Relaxed structures from a DFT study of the As vacancy at the As core of the 90° Shockley partial in GaAs (F-43m)

They can include metastable forms and reference structures, such as a clean host or a free molecule. Learned potentials proposed many of the starting structures, and made any amorphous part.

The defect in the dipole's cell (As287Ga288, charge -3), relaxed in r2SCAN:
575
Lattice="19.6274 -19.6999 0.0151 21.968 19.6999 -0.0305 0 0 16.0337" pbc="T T T"
As 22.615 -13.535 0.006
Ga 24.898 -12.67 0.004
As 10.974 -10.269 0.007
As 17.957 -10.263 0.005
As 24.881 -10.227 0.008
Ga 20.279 -9.439 0.008
Ga 27.186 -9.416 0.001
As 20.329 -6.979 0.013
As 27.221 -6.972 0.019
Ga 29.527 -6.16 0.04
Ga 8.595 -6.11 0.011
Ga 15.703 -6.144 0.002
Ga 22.65 -6.148 0.014
As 8.502 -3.652 0.013
As 15.838 -3.686 0.001
As 22.782 -3.692 0.017
As 29.609 -3.716 0.048
Ga 3.8 -2.859 0.007
Ga 18.202 -2.871 0.01
Ga 25.108 -2.852 0.008
As 18.547 -0.427 0.011
Ga 1.082 0.413 0.007
Ga 20.876 0.415 -0.003
As 21.152 2.866 0.007
As 14.36 3.001 -0.001
Ga 16.646 3.746 0.01
Ga 23.489 3.699 0.001
As 30.597 6.047 -0.005
As 16.713 6.18 0.016
As 23.59 6.158 0.003
Ga 12.136 6.986 -0.014
Ga 19.009 6.986 0.007
Ga 25.924 6.972 -0.001
As 12.132 9.413 0
As 19.025 9.432 0.009
As 25.95 9.438 -0.004
Ga 14.435 10.195 0.047
Ga 21.321 10.264 -0.004
Ga 28.276 10.266 0.001
As 21.277 12.718 -0.011
As 28.245 12.733 -0.012
Ga 16.676 13.475 -0.009
Ga 23.578 13.546 -0.017
As 3.431 -0.41 0.071
Ga 7.903 0.403 0.057
As 14.409 12.619 0.094
Ga 31.911 -2.901 0.262
Ga 13.893 0.617 0.278
As 32.496 -0.512 0.659
Ga 11.646 0.611 1.307
As 34.71 -0.653 1.763
Ga 12.179 -6.05 1.939
As 12.244 -3.565 1.852
Ga 39.192 0.409 1.907
As 10.967 2.932 1.899
As 16.941 -16.829 1.974
Ga 19.246 -15.997 1.996
As 19.15 -13.541 2.001
As 26.04 -13.5 1.992
Ga 14.443 -12.764 1.998
Ga 21.457 -12.718 2.007
As 14.458 -10.273 2
As 21.434 -10.262 2.01
As 28.306 -10.251 2
Ga 30.617 -9.495 2.016
Ga 9.816 -9.395 2.013
Ga 16.791 -9.441 2.011
Ga 23.738 -9.428 2.015
As 30.612 -7.074 2.028
As 16.842 -6.969 2.021
As 23.776 -6.978 2.018
As 9.829 -6.896 2.009
Ga 19.181 -6.155 2.019
Ga 26.084 -6.161 2.017
As 5.02 -3.66 2.018
As 19.316 -3.695 2.028
As 26.182 -3.71 2.02
Ga 35.108 -3.054 2.017
Ga 21.659 -2.859 2.017
Ga 28.491 -2.91 2.03
Ga 14.692 -2.809 1.985
As 28.787 -0.461 1.981
As 21.976 -0.411 2.011
Ga 17.514 0.405 2.044
Ga 24.333 0.423 1.963
As 4.228 2.877 1.993
As 17.722 2.863 2.015
As 24.64 2.872 2.004
Ga 34.093 3.523 1.965
Ga 20.029 3.69 2.015
Ga 27.021 3.663 1.998
Ga 6.482 3.759 1.96
Ga 13.211 3.821 1.977
As 34.083 6.048 1.97
As 20.134 6.147 2.011
As 27.091 6.137 2.001
As 13.269 6.238 2.012
Ga 29.45 6.918 2.002
Ga 8.699 7.02 1.952
Ga 15.579 6.976 2.025
Ga 22.444 6.982 2.007
As 15.586 9.406 2.044
As 22.475 9.442 2.002
As 29.464 9.421 1.996
Ga 17.872 10.24 2.013
Ga 24.789 10.272 1.998
As 17.828 12.685 2.006
As 24.76 12.735 1.99
Ga 20.108 13.528 1.993
Ga 27.076 13.579 1.992
As 19.991 15.981 1.968
Ga 22.266 16.821 1.967
As 21.909 19.274 1.954
Ga 32.899 -6.29 2.132
Ga 7.341 -2.785 2.059
As 15.218 -0.398 2.069
Ga 4.635 0.427 2.057
As 31.67 2.727 2.075
As 7.022 -0.331 2.2
As 32.857 -3.874 2.261
Ga 31.093 0.286 2.439
As 11.758 -0.357 3.639
Ga 35.686 0.389 3.839
Ga 11.194 -2.746 3.913
As 38.075 -0.434 3.902
Ga 27.671 0.397 3.941
Ga 9.853 3.808 3.928
As 9.842 6.239 3.949
As 20.418 -16.824 3.999
Ga 22.711 -15.995 4.013
As 15.662 -13.552 3.999
As 22.608 -13.543 4.012
Ga 17.981 -12.725 4.006
Ga 24.9 -12.717 4.011
As 10.979 -10.264 4.013
As 17.966 -10.263 4.011
As 24.864 -10.271 4.016
Ga 27.161 -9.467 4.01
Ga 13.301 -9.391 3.996
Ga 20.286 -9.442 4.014
As 20.333 -6.984 4.019
As 27.165 -7.037 4.023
As 13.326 -6.897 3.98
Ga 29.477 -6.316 4.031
Ga 22.649 -6.15 4.02
Ga 15.684 -6.11 4.023
Ga 8.674 -5.996 4.018
As 29.464 -3.906 4.03
As 36.243 -3.787 4.036
As 22.774 -3.696 4.022
As 15.787 -3.643 4.037
As 8.699 -3.486 4.026
Ga 3.774 -2.87 4.008
Ga 18.174 -2.852 4.031
Ga 25.095 -2.871 4.021
As 3.421 -0.416 4.003
As 25.36 -0.418 4.007
Ga 1.091 0.419 3.967
Ga 20.886 0.415 4.048
As 28.153 2.83 4.032
As 35.394 2.841 3.955
As 14.285 2.87 3.966
As 21.162 2.867 4.019
As 7.567 3.004 3.99
Ga 16.586 3.675 4.014
Ga 23.498 3.698 4.011
Ga 37.722 3.682 3.951
As 16.686 6.128 4.025
As 30.594 6.092 4.047
As 23.602 6.163 4.008
Ga 32.937 6.934 3.981
Ga 12.135 7.023 4.014
Ga 18.987 6.955 4.014
Ga 25.936 6.986 4.001
As 12.129 9.447 4.025
As 19.015 9.407 4.011
As 25.972 9.461 3.997
Ga 21.311 10.25 4.006
Ga 28.304 10.307 3.988
As 21.27 12.706 3.995
As 28.305 12.794 3.986
Ga 16.692 13.472 4.027
Ga 23.568 13.537 3.99
As 23.448 15.992 3.974
Ga 18.846 16.816 3.975
As 18.533 -0.409 4.093
Ga 14.06 0.396 4.056
Ga 30.584 3.593 4.075
Ga 14.442 10.194 4.054
As 14.425 12.617 4.096
Ga 31.683 -3.042 4.267
Ga 8.063 0.614 4.288
As 31.146 -0.645 4.792
Ga 10.303 0.604 5.327
As 28.862 -0.61 5.825
As 34.788 -0.484 5.9
Ga 39.246 0.416 5.907
As 10.935 2.928 5.91
As 16.944 -16.827 5.994
Ga 19.252 -16 6.007
As 19.151 -13.541 6.015
As 26.037 -13.498 6.03
Ga 14.498 -12.709 6.006
Ga 21.458 -12.722 6.019
As 21.43 -10.265 6.022
As 28.309 -10.252 6.015
As 14.483 -10.235 5.999
Ga 30.612 -9.47 6.046
Ga 9.82 -9.387 6.016
Ga 16.813 -9.425 6.014
Ga 23.733 -9.437 6.02
As 16.86 -6.963 6.014
As 23.764 -6.988 6.028
As 9.829 -6.893 6.021
Ga 19.196 -6.151 6.023
Ga 26.072 -6.191 6.032
Ga 12.178 -6.047 6.005
As 4.993 -3.69 6.005
As 19.333 -3.696 6.024
As 26.142 -3.748 6.04
As 12.233 -3.559 6.007
Ga 28.446 -3.015 6.024
Ga 21.676 -2.863 6.034
Ga 35.078 -2.947 6.014
Ga 7.301 -2.803 6.008
As 22.012 -0.417 6.044
Ga 4.45 0.417 6.046
Ga 24.342 0.432 6.041
As 4.219 2.882 6.007
As 17.701 2.859 6.025
As 24.633 2.882 6.024
Ga 13.229 3.716 5.979
Ga 20.022 3.68 6.019
Ga 26.998 3.69 6.016
Ga 34.229 3.675 6.004
Ga 6.486 3.761 6.018
As 20.129 6.141 6.019
As 34.148 6.148 5.991
As 13.254 6.165 6.004
As 27.084 6.161 6.013
Ga 8.704 7.011 5.972
Ga 15.557 6.953 6.029
Ga 22.442 6.973 6.012
Ga 29.424 6.992 6.015
As 22.472 9.434 6.009
As 29.454 9.47 6.002
Ga 17.874 10.212 6.019
Ga 24.787 10.261 6.001
As 17.847 12.653 6.014
As 24.749 12.721 5.993
Ga 20.118 13.527 6.001
Ga 27.064 13.555 5.985
As 20.008 15.984 5.983
Ga 22.284 16.826 5.982
As 21.972 19.286 5.955
As 30.608 -7.044 6.061
Ga 32.908 -6.283 6.111
Ga 14.649 -2.78 6.064
As 6.737 -0.394 6.09
Ga 17.34 0.414 6.09
As 31.906 2.817 6.108
As 15.578 9.391 6.051
As 32.868 -3.855 6.207
As 14.94 -0.33 6.208
Ga 32.56 0.422 6.458
As 10.193 -0.38 7.638
Ga 10.814 -2.768 7.912
As 38.226 -0.439 7.945
Ga 35.926 0.385 7.862
Ga 9.867 3.778 7.931
As 20.415 -16.823 8.019
Ga 22.706 -15.994 8.023
As 15.672 -13.532 8.016
As 22.615 -13.535 8.025
Ga 17.99 -12.712 8.022
Ga 24.898 -12.671 8.022
As 10.983 -10.241 8.025
As 17.97 -10.248 8.024
As 24.88 -10.228 8.026
Ga 13.316 -9.41 8.008
Ga 20.29 -9.43 8.028
Ga 27.186 -9.42 8.02
As 20.336 -6.971 8.034
As 27.214 -6.976 8.038
As 13.36 -6.935 7.988
Ga 8.596 -6.108 8.027
Ga 15.711 -6.135 8.021
Ga 22.657 -6.143 8.038
As 36.236 -3.805 7.995
As 8.501 -3.65 8.029
As 15.844 -3.679 8.02
As 22.793 -3.685 8.044
Ga 3.803 -2.86 8.026
Ga 18.209 -2.867 8.034
As 18.557 -0.425 8.037
As 25.555 -0.413 7.986
Ga 1.088 0.416 8.034
Ga 20.889 0.415 8.034
Ga 27.975 0.406 8.008
As 35.433 2.827 7.998
As 7.621 2.886 8
As 21.153 2.868 8.028
As 28.206 2.863 7.996
As 14.359 3 8.016
Ga 16.645 3.746 8.029
Ga 23.489 3.7 8.028
Ga 30.604 3.666 8.048
Ga 37.738 3.702 7.987
As 30.596 6.147 8.007
As 9.837 6.212 7.971
As 16.714 6.18 8.034
As 23.59 6.16 8.021
Ga 12.135 6.991 8.006
Ga 19.01 6.984 8.025
Ga 25.922 6.976 8.02
Ga 32.942 6.965 8
As 12.131 9.42 8.023
As 19.028 9.429 8.027
As 25.949 9.442 8.011
Ga 21.324 10.263 8.014
Ga 28.273 10.275 8.012
As 21.281 12.718 8.008
As 28.244 12.74 8
Ga 16.692 13.458 8.008
Ga 23.582 13.547 8.001
As 23.469 16.002 7.991
Ga 18.847 16.797 7.989
Ga 29.521 -6.176 8.064
As 29.58 -3.725 8.069
Ga 25.124 -2.852 8.053
As 3.436 -0.409 8.091
Ga 7.899 0.404 8.072
Ga 14.434 10.204 8.054
As 14.411 12.635 8.098
Ga 31.896 -2.993 8.281
Ga 13.891 0.617 8.295
As 32.439 -0.588 8.739
Ga 11.643 0.611 9.322
As 34.735 -0.633 9.727
As 12.244 -3.56 9.869
As 10.966 2.933 9.916
As 16.957 -16.822 10.02
Ga 19.259 -15.991 10.026
As 19.158 -13.534 10.026
As 26.042 -13.497 10.011
Ga 14.463 -12.737 10.023
Ga 21.463 -12.711 10.028
As 14.47 -10.251 10.02
As 21.442 -10.254 10.03
As 28.309 -10.243 10.021
Ga 30.616 -9.478 10.039
Ga 9.819 -9.382 10.036
Ga 16.802 -9.428 10.031
Ga 23.746 -9.418 10.035
As 16.851 -6.958 10.04
As 23.791 -6.967 10.04
As 9.83 -6.886 10.026
Ga 19.19 -6.147 10.04
Ga 26.1 -6.142 10.044
Ga 12.181 -6.044 9.958
As 5.021 -3.662 10.038
As 19.329 -3.687 10.05
Ga 35.102 -3.055 10.011
Ga 21.675 -2.852 10.047
Ga 14.692 -2.806 10.002
As 22.021 -0.407 10.035
Ga 24.403 0.419 10.013
Ga 39.232 0.42 9.991
As 4.228 2.879 10.013
As 17.722 2.865 10.033
As 24.656 2.874 10.019
Ga 34.135 3.585 10.006
Ga 20.029 3.693 10.034
Ga 27.036 3.663 10.035
Ga 6.483 3.762 9.979
Ga 13.21 3.822 9.994
As 20.134 6.149 10.03
As 27.094 6.142 10.015
As 34.108 6.093 9.997
As 13.269 6.24 10.029
Ga 8.7 7.026 9.972
Ga 15.576 6.983 10.038
Ga 22.445 6.984 10.027
Ga 29.438 6.965 10.033
As 22.476 9.444 10.021
As 29.46 9.453 10.013
Ga 17.873 10.237 10.03
Ga 24.791 10.273 10.016
As 17.831 12.679 10.028
As 24.761 12.736 10.009
Ga 20.111 13.525 10.013
Ga 27.077 13.577 10.012
As 19.997 15.976 10
Ga 22.272 16.819 9.993
As 21.934 19.274 9.996
As 30.613 -7.053 10.059
Ga 32.905 -6.278 10.141
As 26.225 -3.69 10.054
Ga 28.546 -2.877 10.097
Ga 7.342 -2.785 10.078
As 15.217 -0.396 10.085
As 28.953 -0.438 10.06
Ga 4.636 0.429 10.079
Ga 17.512 0.407 10.062
As 31.71 2.902 10.083
As 15.583 9.414 10.056
As 7.023 -0.331 10.219
As 32.86 -3.867 10.306
Ga 31.247 0.521 10.587
As 11.756 -0.356 11.655
Ga 11.193 -2.745 11.931
As 38.022 -0.44 11.927
Ga 35.582 0.333 11.946
Ga 9.853 3.808 11.945
As 20.425 -16.822 12.028
Ga 22.716 -15.989 12.035
As 15.652 -13.562 12.022
As 22.614 -13.536 12.032
Ga 17.973 -12.729 12.028
Ga 24.906 -12.705 12.03
As 10.982 -10.253 12.033
As 17.966 -10.265 12.03
As 24.876 -10.256 12.035
Ga 13.301 -9.386 12.018
Ga 20.287 -9.439 12.034
Ga 27.173 -9.439 12.03
As 20.342 -6.98 12.038
As 27.195 -7.003 12.046
As 13.327 -6.893 11.999
Ga 15.685 -6.108 12.041
Ga 22.66 -6.141 12.042
Ga 8.674 -5.994 12.039
As 36.224 -3.782 12.048
As 22.802 -3.688 12.044
As 8.699 -3.485 12.045
Ga 3.775 -2.872 12.03
Ga 18.174 -2.85 12.047
As 3.428 -0.417 12.03
As 25.474 -0.41 12.042
Ga 1.103 0.42 12.007
As 28.187 2.846 12.044
As 35.368 2.808 11.995
As 14.285 2.871 11.982
As 21.165 2.869 12.032
As 7.568 3.004 12.008
Ga 16.584 3.68 12.029
Ga 23.504 3.697 12.027
Ga 37.69 3.668 11.982
As 16.684 6.133 12.039
As 9.843 6.239 11.966
As 23.605 6.163 12.024
Ga 32.932 6.947 12.014
Ga 12.135 7.026 12.03
Ga 18.985 6.958 12.032
Ga 25.94 6.986 12.021
As 12.128 9.449 12.042
As 19.013 9.409 12.031
As 25.973 9.461 12.015
Ga 21.31 10.25 12.025
Ga 28.304 10.308 12.019
As 21.269 12.705 12.017
As 28.306 12.795 12.01
Ga 16.682 13.482 12.039
Ga 23.568 13.535 12.01
As 23.449 15.989 11.999
Ga 18.827 16.818 11.996
Ga 29.501 -6.23 12.062
As 29.567 -3.814 12.084
As 15.787 -3.641 12.054
Ga 25.131 -2.851 12.058
As 18.537 -0.408 12.105
Ga 14.057 0.398 12.072
Ga 20.893 0.415 12.058
Ga 27.845 0.38 12.08
As 30.585 6.14 12.054
Ga 14.44 10.203 12.067
As 14.418 12.622 12.113
Ga 30.608 3.659 12.165
Ga 31.792 -2.863 12.349
Ga 8.065 0.614 12.306
Ga 31.706 -0.405 12.833
Ga 10.305 0.604 13.345
As 34.384 -0.543 13.856
Ga 39.203 0.401 13.931
As 10.937 2.928 13.926
As 16.929 -16.836 14.014
Ga 19.238 -16.003 14.027
As 19.147 -13.543 14.033
As 26.037 -13.498 14.047
Ga 14.447 -12.753 14.021
Ga 21.456 -12.718 14.037
As 14.464 -10.265 14.015
As 21.436 -10.26 14.039
As 28.306 -10.254 14.031
Ga 9.817 -9.391 14.038
Ga 16.796 -9.442 14.03
Ga 23.741 -9.421 14.037
As 16.853 -6.975 14.029
As 23.787 -6.97 14.046
As 9.828 -6.895 14.04
Ga 19.19 -6.157 14.038
Ga 26.098 -6.147 14.05
Ga 12.176 -6.049 14.023
As 4.995 -3.692 14.026
As 19.33 -3.701 14.037
As 12.232 -3.56 14.024
Ga 21.673 -2.864 14.042
Ga 35.031 -2.915 14.011
Ga 7.301 -2.805 14.027
As 29.153 -0.497 13.959
As 22.014 -0.419 14.048
Ga 24.35 0.424 14.033
As 31.77 2.514 14.016
As 4.224 2.881 14.026
As 17.701 2.861 14.039
As 24.636 2.878 14.035
Ga 34.037 3.547 13.998
Ga 13.23 3.716 13.995
Ga 20.023 3.682 14.033
Ga 27.004 3.686 14.021
Ga 6.488 3.762 14.036
As 20.128 6.142 14.035
As 34.099 6.067 14.002
As 13.255 6.164 14.018
As 27.086 6.158 14.03
Ga 8.703 7.011 13.988
Ga 15.556 6.957 14.044
Ga 22.443 6.972 14.027
As 22.472 9.433 14.026
As 29.456 9.458 14.031
Ga 17.868 10.22 14.036
Ga 24.787 10.258 14.02
As 17.834 12.661 14.032
As 24.75 12.719 14.012
Ga 20.107 13.53 14.019
Ga 27.064 13.553 14.008
As 19.994 15.984 14.002
Ga 22.27 16.827 14
As 21.946 19.285 13.973
Ga 30.605 -9.468 14.06
As 30.603 -7.049 14.076
Ga 32.901 -6.299 14.145
As 26.219 -3.702 14.061
Ga 28.526 -2.859 14.055
Ga 14.646 -2.78 14.08
As 6.742 -0.395 14.11
Ga 4.458 0.417 14.067
Ga 17.336 0.416 14.1
Ga 29.433 6.975 14.053
As 15.574 9.395 14.067
As 14.937 -0.33 14.222
As 32.86 -3.906 14.257
As 10.196 -0.381 15.657
Ga 35.703 0.319 15.781
Ga 10.815 -2.77 15.93
As 38.093 -0.442 15.92
Ga 27.91 0.384 15.903
Ga 9.868 3.776 15.947
As 20.414 -16.825 16.03
Ga 22.704 -15.994 16.038
As 15.644 -13.561 16.025
Ga 17.965 -12.729 16.035
Ga 13.303 -9.428 16.022
As 13.354 -6.948 16.004
As 36.205 -3.791 16.003
As 25.503 -0.415 16.006
As 28.168 2.838 16.014
As 35.356 2.784 15.974
As 7.623 2.885 16.016
Ga 30.605 3.513 15.969
Ga 37.67 3.667 15.987
As 9.837 6.209 15.986
Ga 32.917 6.926 16.002
As 23.466 16.001 16.004
Ga 18.815 16.808 15.998
